Relaxed structures from a DFT study of Fe on Al's site at the intrinsic stacking fault on (111) in AlP (F-43m)

They can include metastable forms and reference structures, such as a clean host or a free molecule. Learned potentials proposed many of the starting structures, and made any amorphous part.

A guest at one site (Al95FeP96, net moment 5 μB), relaxed in r2SCAN:
192
Lattice="11.6211 -6.7095 0 0 13.4189 0 0 0 25.3224" pbc="T T T"
P 0 0.001 2.342
P 5.81 -3.354 2.361
P 9.684 -3.355 2.361
P 3.873 0.001 2.361
P 7.747 0.001 2.361
P 1.937 3.355 2.361
P 5.811 3.356 2.361
P 9.685 3.356 2.361
P 0 6.71 2.361
P 3.874 6.71 2.361
P 7.748 6.711 2.361
P 1.936 10.065 2.361
Al 1.935 -1.116 3.146
Al 0 2.234 3.146
Al 9.687 5.593 3.146
Al 7.747 -4.472 3.151
Al 5.81 -1.117 3.151
Al 9.684 -1.118 3.15
Al 3.874 2.237 3.151
Al 7.748 2.238 3.151
Al 1.937 5.591 3.151
Al 5.811 5.592 3.151
Al 0 8.946 3.151
Al 3.873 8.947 3.151
P 7.747 -4.472 5.523
P 1.936 -1.117 5.521
P 5.81 -1.117 5.523
P 9.684 -1.118 5.523
P 0 2.236 5.521
P 3.874 2.237 5.524
P 7.747 2.237 5.523
P 1.937 5.592 5.523
P 5.811 5.592 5.523
P 9.685 5.592 5.521
P 0 8.947 5.523
P 3.873 8.947 5.523
Al 9.685 -5.591 6.312
Al 3.873 -2.236 6.312
Al 7.747 -2.236 6.313
Al 1.936 1.119 6.312
Al 5.811 1.119 6.313
Al 9.684 1.119 6.313
Al 0 4.473 6.312
Al 3.874 4.474 6.313
Al 7.748 4.474 6.312
Al 1.937 7.828 6.313
Al 5.811 7.829 6.313
Al 0 11.184 6.312
P 9.684 -5.591 8.685
P 3.873 -2.235 8.685
P 7.747 -2.236 8.686
P 1.937 1.119 8.685
P 5.811 1.119 8.686
P 9.684 1.119 8.686
P 0 4.473 8.685
P 3.874 4.474 8.686
P 7.748 4.474 8.685
P 1.937 7.828 8.686
P 5.81 7.829 8.686
P 0 11.183 8.685
Al 5.81 -3.354 9.481
Al 9.684 -3.354 9.481
Al 0 0.001 9.481
Al 3.873 0.001 9.481
Al 7.747 0.001 9.482
Al 1.937 3.355 9.481
Al 5.811 3.356 9.481
Al 9.684 3.356 9.481
Al 0 6.71 9.481
Al 3.874 6.71 9.482
Al 7.748 6.71 9.481
Al 1.937 10.065 9.481
P 5.81 -3.354 11.86
P 9.684 -3.354 11.86
P 0 0.001 11.86
P 3.873 0.001 11.861
P 7.747 0.001 11.861
P 1.937 3.355 11.861
P 5.81 3.356 11.861
P 9.684 3.356 11.861
P 0 6.71 11.86
P 3.874 6.71 11.861
P 7.747 6.71 11.86
P 1.937 10.065 11.861
Al 9.684 -5.59 12.655
Al 3.874 -2.236 12.655
Al 7.747 -2.236 12.655
Al 1.937 1.119 12.655
Al 5.81 1.119 12.655
Al 9.684 1.119 12.655
Al 0 4.474 12.655
Al 3.873 4.474 12.655
Al 7.747 4.474 12.655
Al 1.937 7.828 12.655
Al 5.81 7.828 12.655
Al 0 11.183 12.655
P 9.684 -5.59 15.035
P 3.874 -2.236 15.035
P 7.747 -2.236 15.034
P 1.937 1.119 15.035
P 5.81 1.119 15.034
P 9.684 1.119 15.034
P 0 4.474 15.035
P 3.874 4.474 15.034
P 7.747 4.474 15.035
P 1.937 7.829 15.034
P 5.811 7.828 15.034
P 0 11.183 15.035
Al 5.811 -3.354 15.823
Al 9.684 -3.354 15.823
Al 0 0.001 15.823
Al 3.874 0.001 15.823
Al 7.747 0.001 15.823
Al 1.937 3.355 15.823
Al 5.81 3.355 15.823
Al 9.684 3.356 15.823
Al 0 6.711 15.823
Al 3.874 6.71 15.823
Al 7.747 6.71 15.823
Al 1.937 10.065 15.823
P 5.811 -3.354 18.196
P 9.684 -3.354 18.196
P 0 0.001 18.196
P 3.874 0 18.196
P 7.747 0.001 18.195
P 1.936 3.356 18.196
P 5.81 3.355 18.196
P 9.684 3.356 18.196
P 0 6.711 18.196
P 3.874 6.71 18.195
P 7.747 6.71 18.196
P 1.937 10.065 18.196
Al 7.748 -4.473 18.986
Al 1.937 -1.118 18.986
Al 5.811 -1.118 18.986
Al 9.684 -1.117 18.986
Al 0 2.237 18.986
Al 3.873 2.237 18.986
Al 7.747 2.237 18.986
Al 1.937 5.592 18.986
Al 5.81 5.592 18.986
Al 9.684 5.592 18.986
Al 0 8.948 18.986
Al 3.874 8.946 18.986
P 7.749 -4.473 21.36
P 1.937 -1.118 21.359
P 5.811 -1.118 21.359
P 9.684 -1.117 21.358
P 0 2.238 21.359
P 3.872 2.236 21.36
P 7.747 2.237 21.358
P 1.937 5.593 21.358
P 5.81 5.591 21.358
P 9.684 5.592 21.359
P 0 8.949 21.36
P 3.874 8.946 21.358
Al 3.874 -2.236 22.148
Al 7.748 -2.236 22.149
Al 5.81 1.118 22.149
Al 9.684 1.12 22.149
Al 0 4.474 22.148
Al 3.873 4.473 22.149
Al 7.747 4.473 22.148
Al 1.937 7.829 22.149
Al 5.812 7.828 22.149
Al 9.688 -5.593 22.152
Al 1.933 1.117 22.153
Al 0 11.187 22.152
P 9.7 -5.6 24.527
P 3.874 -2.236 24.52
P 7.749 -2.237 24.521
P 1.921 1.11 24.527
P 5.808 1.118 24.521
P 9.684 1.121 24.521
P 0 4.474 24.52
P 3.872 4.472 24.521
P 7.747 4.474 24.52
P 1.937 7.831 24.521
P 5.812 7.828 24.521
P 0 11.201 24.527
Al 5.811 -3.354 25.311
Al 9.688 -3.358 25.311
Fe 0 0.001 25.311
Al 3.868 0 25.311
Al 7.747 0.001 25.312
Al 1.933 3.351 25.311
Al 5.81 3.355 25.311
Al 9.686 3.361 25.311
Al 0 6.711 25.311
Al 3.874 6.71 25.312
Al 7.753 6.709 25.311
Al 1.935 10.07 25.311
